Relaxed structures: V2AlF9

In V2AlF9, one V atom in 6 was replaced by Ti, Mn or Co. All runs used one cell of 36 atoms, in which the atoms and the lattice relaxed.

V2AlF9 (P-3m1), spin-polarized, relaxed in r2SCAN:
{"group": "P-3m1", "cell": {"a": 5.34, "c": 6.545}, "sites": [["Al", "1a", 0, 0, 0], ["F", "3f", 0, 0.5, 0.5], ["F", "6i", 0.16, 0.32, 0.1578], ["V", "2d", "1/3", "2/3", 0.3242]]}

V2AlF9 (P-3m1), spin-polarized, relaxed in PBEsol:
{"group": "P-3m1", "cell": {"a": 5.318, "c": 6.524}, "sites": [["Al", "1a", 0, 0, 0], ["F", "3f", 0, 0.5, 0.5], ["F", "6i", 0.1611, 0.3221, 0.1591], ["V", "2d", "1/3", "2/3", 0.3287]]}

V2AlF9 (started in P-3m1), spin-polarized, relaxed in HISS:
{"group": "P-3", "cell": {"a": 5.331, "c": 6.552}, "sites": [["Al", "1a", 0, 0, 0], ["F", "3f", 0, 0.5, 0.5], ["F", "6g", 0.1599, 0.3201, 0.8426], ["V", "2d", "1/3", "2/3", 0.6759]]}

V2AlF9 (P-3m1), spin-polarized, relaxed in HSE06:
{"group": "P-3m1", "cell": {"a": 5.342, "c": 6.56}, "sites": [["Al", "1a", 0, 0, 0], ["F", "3f", 0, 0.5, 0.5], ["F", "6i", 0.1602, 0.3203, 0.8424], ["V", "2d", "1/3", "2/3", 0.6758]]}

Ti substituting for V in V2AlF9 (P-3m1), 1 in 6, spin-polarized, relaxed in r2SCAN:
{"group": "R3", "cell": {"a": 9.254, "c": 19.699}, "sites": [["Al", "9b", 0.0035, 0.6689, 0.6674], ["F", "9b", 0.0002, 0.5061, 0.719], ["F", "9b", 0.0002, 0.8245, 0.6137], ["F", "9b", 0.0006, 0.1632, 0.1697], ["F", "9b", 0.0018, 0.5108, 0.0514], ["F", "9b", 0.0047, 0.8271, 0.9471], ["F", "9b", 0.1639, 0.8272, 0.7193], ["F", "9b", 0.1651, 0.6678, 0.9471], ["F", "9b", 0.1657, 0.4981, 0.4989], ["F", "9b", 0.1682, 0.4983, 0.1664], ["Ti", "3a", 0, 0, 0.2251], ["V", "3a", 0, 0, 0.5585], ["V", "3a", 0, 0, 0.8908], ["V", "9b", 0.0011, 0.3357, 0.1085]]}

Ti substituting for V in V2AlF9 (P-3m1), 1 in 6, spin-polarized, relaxed in PBEsol:
{"group": "R3", "cell": {"a": 9.232, "c": 19.623}, "sites": [["Al", "9b", 0.0027, 0.6686, 0.6672], ["F", "9b", 0.0002, 0.1672, 0.8332], ["F", "9b", 0.0003, 0.5058, 0.7192], ["F", "9b", 0.0008, 0.1658, 0.1679], ["F", "9b", 0.0013, 0.5085, 0.0525], ["F", "9b", 0.0015, 0.8277, 0.9467], ["F", "9b", 0.16, 0.6671, 0.2803], ["F", "9b", 0.1628, 0.6675, 0.9468], ["F", "9b", 0.163, 0.8282, 0.7196], ["F", "9b", 0.1673, 0.0015, 0.5003], ["Ti", "3a", 0, 0, 0.224], ["V", "3a", 0, 0, 0.5574], ["V", "3a", 0, 0, 0.8901], ["V", "9b", 0.001, 0.3355, 0.1093]]}

Mn substituting for V in V2AlF9 (P-3m1), 1 in 6, spin-polarized, relaxed in PBEsol:
{"group": "R3", "cell": {"a": 9.234, "c": 19.639}, "sites": [["Al", "9b", 0.0035, 0.6696, 0.667], ["F", "9b", 0.0047, 0.5087, 0.7212], ["F", "9b", 0.0053, 0.8335, 0.6136], ["F", "9b", 0.0067, 0.5054, 0.3857], ["F", "9b", 0.1512, 0.6686, 0.9479], ["F", "9b", 0.1603, 0.8256, 0.3872], ["F", "9b", 0.1681, 0.003, 0.4999], ["F", "9b", 0.1683, 0.0047, 0.8335], ["F", "9b", 0.169, 0.6737, 0.6147], ["F", "9b", 0.17, 0.4889, 0.8282], ["Mn", "3a", 0, 0, 0.2269], ["V", "3a", 0, 0, 0.557], ["V", "3a", 0, 0, 0.8904], ["V", "9b", 0.0004, 0.3347, 0.1096]]}

Co substituting for V in V2AlF9 (P-3m1), 1 in 6, spin-polarized, relaxed in r2SCAN (doubtful: the run may have ended in a false, metastable or unconverged electronic or spin state):
{"group": "R3", "cell": {"a": 9.233, "c": 19.593}, "sites": [["Al", "9b", 0.0002, 0.6659, 0.333], ["Co", "3a", 0, 0, 0.56], ["F", "9b", 0.0038, 0.8222, 0.6138], ["F", "9b", 0.004, 0.8328, 0.9482], ["F", "9b", 0.1575, 0.824, 0.0528], ["F", "9b", 0.1626, 0.8281, 0.7207], ["F", "9b", 0.1626, 0.6682, 0.9474], ["F", "9b", 0.1635, 0.4942, 0.1634], ["F", "9b", 0.1636, 0.8283, 0.3862], ["F", "9b", 0.1659, 0.0017, 0.8345], ["F", "9b", 0.1682, 0.0034, 0.1655], ["V", "3a", 0, 0, 0.2251], ["V", "3a", 0, 0, 0.8916], ["V", "9b", 0.0001, 0.3317, 0.4422]]}

Co substituting for V in V2AlF9 (P-3m1), 1 in 6, spin-polarized, relaxed in PBEsol:
{"group": "R3", "cell": {"a": 9.213, "c": 19.532}, "sites": [["Al", "9b", 0.0002, 0.6665, 0.6663], ["Co", "3a", 0, 0, 0.5597], ["F", "9b", 0.0005, 0.1664, 0.8329], ["F", "9b", 0.0009, 0.5052, 0.0534], ["F", "9b", 0.0009, 0.8201, 0.6134], ["F", "9b", 0.0017, 0.506, 0.7201], ["F", "9b", 0.0058, 0.8341, 0.9472], ["F", "9b", 0.1625, 0.8262, 0.7206], ["F", "9b", 0.1626, 0.4955, 0.1641], ["F", "9b", 0.1665, 0.0001, 0.1668], ["F", "9b", 0.1674, 0.6727, 0.9475], ["V", "3a", 0, 0, 0.2237], ["V", "3a", 0, 0, 0.89], ["V", "9b", 0.001, 0.3341, 0.1098]]}
